Relaxed structures: Fm-3m NbN(100) on Pnma Sb2S3(100)

13 cells of NbN(100) on 3 of Sb2S3(100), with [05-1] along [001]; the film is strained by +2.6% and −0.1% in the plane and −0.2% along its normal. The learned potential PET-MAD placed the film on the substrate, for up to three pairs of terminations. DFT then relaxed up to 6 Å on each side of the interface, with the rest of the substrate held and the rest of the film rigid, and the same atoms of each slab alone.

The strained slab of Fm-3m NbN(100) alone (78 N and 78 Nb atoms), relaxed in r2SCAN+rVV10:
156
Lattice="0 11.2201 0 -11.5166 0 0 0 0 25.6" pbc="T T F"
N -3.223 7.065 7.036
N -11.101 0.989 7.12
N -6.878 1.912 7.086
N -4.985 4.45 7.129
N -1.484 9.703 7.146
N -7.53 6.22 7.206
N -10.448 7.926 7.205
N -4.041 0.181 7.286
N -2.404 2.767 7.29
N -9.456 3.649 7.291
N -0.566 5.32 7.401
N -5.883 8.81 7.401
N -8.528 10.504 7.365
Nb -1.758 0.677 7.497
Nb -9.006 1.488 7.486
Nb -4.71 2.296 7.471
Nb -0.172 3.064 7.53
Nb -7.171 4.039 7.486
Nb -2.799 4.969 7.507
Nb -9.737 5.882 7.518
Nb -5.323 6.608 7.473
Nb -1.127 7.519 7.493
Nb -8.242 8.268 7.535
Nb -3.626 9.165 7.489
Nb -10.835 10.073 7.498
Nb -6.275 11.08 7.525
Nb -11.221 1.042 9.437
Nb -6.704 1.854 9.399
Nb -5.048 4.491 9.414
Nb -3.233 7.097 9.377
Nb -1.363 9.649 9.444
Nb -4.231 0.068 9.485
N -8.968 1.466 9.535
N -4.488 2.322 9.534
Nb -2.224 2.845 9.532
Nb -9.278 3.739 9.5
Nb -7.7 6.106 9.489
N -5.462 6.679 9.545
Nb -10.267 8.016 9.486
N -1.953 0.59 9.552
N -11.468 3.215 9.602
N -7.116 3.98 9.612
N -2.925 4.927 9.605
Nb -0.73 5.22 9.573
N -9.995 5.811 9.575
N -0.984 7.46 9.569
N -7.975 8.321 9.58
Nb -5.738 8.924 9.562
N -3.52 9.233 9.592
N -10.8 10.15 9.629
Nb -8.665 10.408 9.574
N -6.484 10.934 9.618
N -3.293 7.224 11.608
N -3.908 0.236 11.68
N -11.024 0.937 11.668
N -6.784 1.892 11.653
N -2.496 2.852 11.731
N -9.597 3.659 11.691
N -5.05 4.434 11.706
N -7.556 6.268 11.697
N -10.465 7.803 11.689
N -5.986 8.753 11.741
N -1.415 9.669 11.749
N -8.409 10.64 11.749
Nb -1.698 0.763 11.803
Nb -8.931 1.626 11.81
Nb -4.645 2.205 11.817
Nb -0.265 3.002 11.796
Nb -7.38 4.043 11.831
Nb -2.807 5.075 11.822
N -0.532 5.276 11.758
Nb -9.712 5.777 11.81
Nb -5.299 6.6 11.832
Nb -1.189 7.396 11.816
Nb -8.293 8.42 11.778
Nb -3.813 9.359 11.8
Nb -10.562 9.961 11.844
Nb -6.135 10.985 11.818
Nb -4.12 0.16 13.928
N -1.906 0.592 13.928
Nb -11.208 1.023 13.928
N -8.993 1.455 13.928
Nb -6.778 1.886 13.928
N -4.563 2.318 13.928
Nb -2.349 2.749 13.928
N -0.134 3.181 13.928
Nb -9.436 3.612 13.928
N -7.221 4.044 13.928
Nb -5.006 4.475 13.928
N -2.792 4.907 13.928
Nb -0.577 5.338 13.928
N -9.879 5.77 13.928
Nb -7.664 6.202 13.928
N -5.449 6.633 13.928
Nb -3.235 7.065 13.928
N -1.02 7.496 13.928
Nb -10.322 7.928 13.928
N -8.107 8.359 13.928
Nb -5.892 8.791 13.928
N -3.678 9.222 13.928
Nb -1.463 9.654 13.928
N -10.765 10.085 13.928
Nb -8.55 10.517 13.928
N -6.335 10.948 13.928
N -4.106 0.168 16.085
N -11.193 1.031 16.085
N -6.764 1.894 16.085
N -2.335 2.757 16.085
N -9.422 3.62 16.085
N -4.992 4.483 16.085
N -0.563 5.346 16.085
N -7.65 6.21 16.085
N -3.22 7.073 16.085
N -10.307 7.936 16.085
N -5.878 8.799 16.085
N -1.449 9.662 16.085
N -8.536 10.525 16.085
Nb -1.893 0.601 16.256
Nb -8.98 1.464 16.256
Nb -4.55 2.327 16.256
Nb -0.121 3.19 16.256
Nb -7.208 4.053 16.256
Nb -2.778 4.916 16.256
Nb -9.866 5.779 16.256
Nb -5.436 6.642 16.256
Nb -1.007 7.505 16.256
Nb -8.094 8.368 16.256
Nb -3.664 9.232 16.256
Nb -10.751 10.095 16.256
Nb -6.322 10.958 16.256
Nb -4.118 0.167 18.176
Nb -11.205 1.03 18.176
Nb -6.776 1.893 18.176
Nb -2.346 2.756 18.176
Nb -9.434 3.619 18.176
Nb -5.004 4.482 18.176
Nb -0.575 5.346 18.176
Nb -7.662 6.209 18.176
Nb -3.232 7.072 18.176
Nb -10.32 7.935 18.176
Nb -5.89 8.798 18.176
Nb -1.461 9.661 18.176
Nb -8.548 10.524 18.176
N -1.901 0.597 18.448
N -8.988 1.46 18.448
N -4.559 2.324 18.448
N -0.13 3.187 18.448
N -7.217 4.05 18.448
N -2.787 4.913 18.448
N -9.874 5.776 18.448
N -5.445 6.639 18.448
N -1.015 7.502 18.448
N -8.102 8.365 18.448
N -3.673 9.228 18.448
N -10.76 10.091 18.448
N -6.331 10.954 18.448
